Relaxed structures: Fm-3m KCl(110) on Pm-3m TlCl(110)

3 cells of KCl(110) on 4 of TlCl(110), with [1-1-2] along [001]; the film is strained by −0.7% and −0.7% in the plane and +0.6% along its normal. The learned potential PET-MAD placed the film on the substrate, for up to three pairs of terminations. DFT then relaxed up to 6 Å on each side of the interface, with the rest of the substrate held and the rest of the film rigid, and the same atoms of each slab alone.

The interface (55 Cl, 27 K and 28 Tl atoms), relaxed in r2SCAN+rVV10:
110
Lattice="7.5924 0 0 0 10.7372 0 0 0 50.4" pbc="T T F"
Tl 3.785 5.367 6.792
Tl 7.582 5.367 6.792
Tl 3.785 10.735 6.792
Tl 7.582 10.735 6.792
Cl 1.888 2.689 6.861
Cl 5.684 2.689 6.861
Cl 1.888 8.058 6.861
Cl 5.684 8.058 6.861
Cl 1.896 0 9.42
Cl 5.692 0 9.42
Cl 1.896 5.369 9.42
Cl 5.692 5.369 9.42
Tl 0.003 2.684 9.475
Tl 3.8 2.684 9.475
Tl 0.003 8.053 9.475
Tl 3.8 8.053 9.475
Tl 0 0 12.226
Tl 3.796 0 12.226
Cl 1.898 2.684 12.226
Cl 5.694 2.684 12.226
Tl 0 5.369 12.226
Tl 3.796 5.369 12.226
Cl 1.898 8.053 12.226
Cl 5.694 8.053 12.226
Cl 1.898 0 14.911
Cl 5.694 0 14.911
Tl 0 2.684 14.911
Tl 3.796 2.684 14.911
Cl 1.898 5.369 14.911
Cl 5.694 5.369 14.911
Tl 0 8.053 14.911
Tl 3.796 8.053 14.911
Tl 0 0 17.595
Tl 3.796 0 17.595
Cl 1.898 2.684 17.595
Cl 5.694 2.684 17.595
Tl 0 5.369 17.595
Tl 3.796 5.369 17.595
Cl 1.898 8.053 17.595
Cl 5.694 8.053 17.595
Tl 7.59 2.623 20.122
Cl 5.783 5.361 20.204
Tl 3.934 7.89 20.2
Cl 1.905 0.013 20.35
Cl 5.649 0.048 20.26
Tl 3.779 2.904 20.48
Cl 1.94 5.414 20.479
Tl 0.08 8.116 20.484
Tl 3.684 10.595 22.763
Cl 5.659 7.973 22.905
Cl 5.499 2.965 22.992
Tl 0.15 4.93 22.977
Tl 7.113 0.419 23.12
Cl 1.851 2.343 23.358
Cl 1.521 8.429 23.379
Tl 3.403 6.346 23.925
K 3.949 3.056 25.727
K 6.637 7.024 25.835
Cl 6.507 1.142 26.016
Cl 1.391 5.054 26.002
K 1.536 10.274 26.003
Cl 3.959 8.433 26.076
Cl 5.26 4.96 27.913
K 0.16 3.12 28.041
Cl 2.747 1.383 28.078
K 2.719 6.685 28.213
Cl 0.224 8.543 28.168
K 5.233 10.264 28.201
Cl 6.518 1.369 30.345
K 4.01 3.165 30.283
Cl 1.44 4.889 30.346
K 6.516 6.687 30.297
Cl 3.986 8.492 30.383
K 1.47 10.329 30.354
Cl 2.722 1.347 32.551
K 0.192 3.137 32.551
Cl 5.253 4.926 32.551
K 2.722 6.716 32.551
Cl 0.192 8.505 32.551
K 5.253 10.295 32.551
Cl 6.519 1.347 34.771
K 3.988 3.137 34.771
Cl 1.457 4.926 34.771
K 6.519 6.716 34.771
Cl 3.988 8.505 34.771
K 1.457 10.295 34.771
Cl 2.722 1.347 36.991
K 0.192 3.137 36.991
Cl 5.253 4.926 36.991
K 2.722 6.716 36.991
Cl 0.192 8.505 36.991
K 5.253 10.295 36.991
Cl 6.519 1.347 39.211
K 3.988 3.137 39.211
Cl 1.457 4.926 39.211
K 6.519 6.716 39.211
Cl 3.988 8.505 39.211
K 1.457 10.295 39.211
Cl 2.725 1.346 41.453
K 0.197 3.138 41.462
Cl 5.256 4.925 41.453
K 2.728 6.718 41.462
Cl 0.194 8.504 41.453
K 5.259 10.297 41.462
Cl 6.526 1.349 43.608
K 3.988 3.132 43.556
Cl 1.464 4.928 43.608
K 6.519 6.711 43.556
Cl 3.995 8.507 43.608
K 1.458 10.29 43.556

The strained slab of Fm-3m KCl(110) alone (27 Cl and 27 K atoms), relaxed in r2SCAN+rVV10:
54
Lattice="7.5924 0 0 0 10.7372 0 0 0 30.72" pbc="T T F"
Cl 6.529 1.348 6.526
Cl 1.469 4.923 6.525
Cl 3.998 8.502 6.524
K 3.994 3.132 6.593
K 6.525 6.707 6.594
K 1.461 10.289 6.591
Cl 2.728 1.343 8.703
K 0.199 3.136 8.669
Cl 5.257 4.925 8.706
K 2.729 6.717 8.666
Cl 0.195 8.504 8.703
K 5.259 10.294 8.665
Cl 6.52 1.349 10.923
K 3.989 3.135 10.941
Cl 1.459 4.928 10.925
K 6.521 6.715 10.941
Cl 3.99 8.508 10.924
K 1.459 10.293 10.939
Cl 2.722 1.347 13.14
K 0.192 3.137 13.14
Cl 5.253 4.926 13.14
K 2.722 6.716 13.14
Cl 0.192 8.505 13.14
K 5.253 10.295 13.14
Cl 6.519 1.347 15.36
K 3.988 3.137 15.36
Cl 1.457 4.926 15.36
K 6.519 6.716 15.36
Cl 3.988 8.505 15.36
K 1.457 10.295 15.36
Cl 2.722 1.347 17.579
K 0.192 3.137 17.579
Cl 5.253 4.926 17.579
K 2.722 6.716 17.579
Cl 0.192 8.505 17.579
K 5.253 10.295 17.579
Cl 6.519 1.347 19.799
K 3.988 3.137 19.799
Cl 1.457 4.926 19.799
K 6.519 6.716 19.799
Cl 3.988 8.505 19.799
K 1.457 10.295 19.799
Cl 2.725 1.346 22.042
Cl 5.256 4.925 22.042
Cl 0.194 8.504 22.042
K 0.197 3.138 22.051
K 2.728 6.718 22.051
K 5.259 10.297 22.051
K 3.988 3.132 24.144
K 6.519 6.711 24.144
K 1.458 10.29 24.144
Cl 6.526 1.349 24.197
Cl 1.464 4.928 24.197
Cl 3.995 8.507 24.197
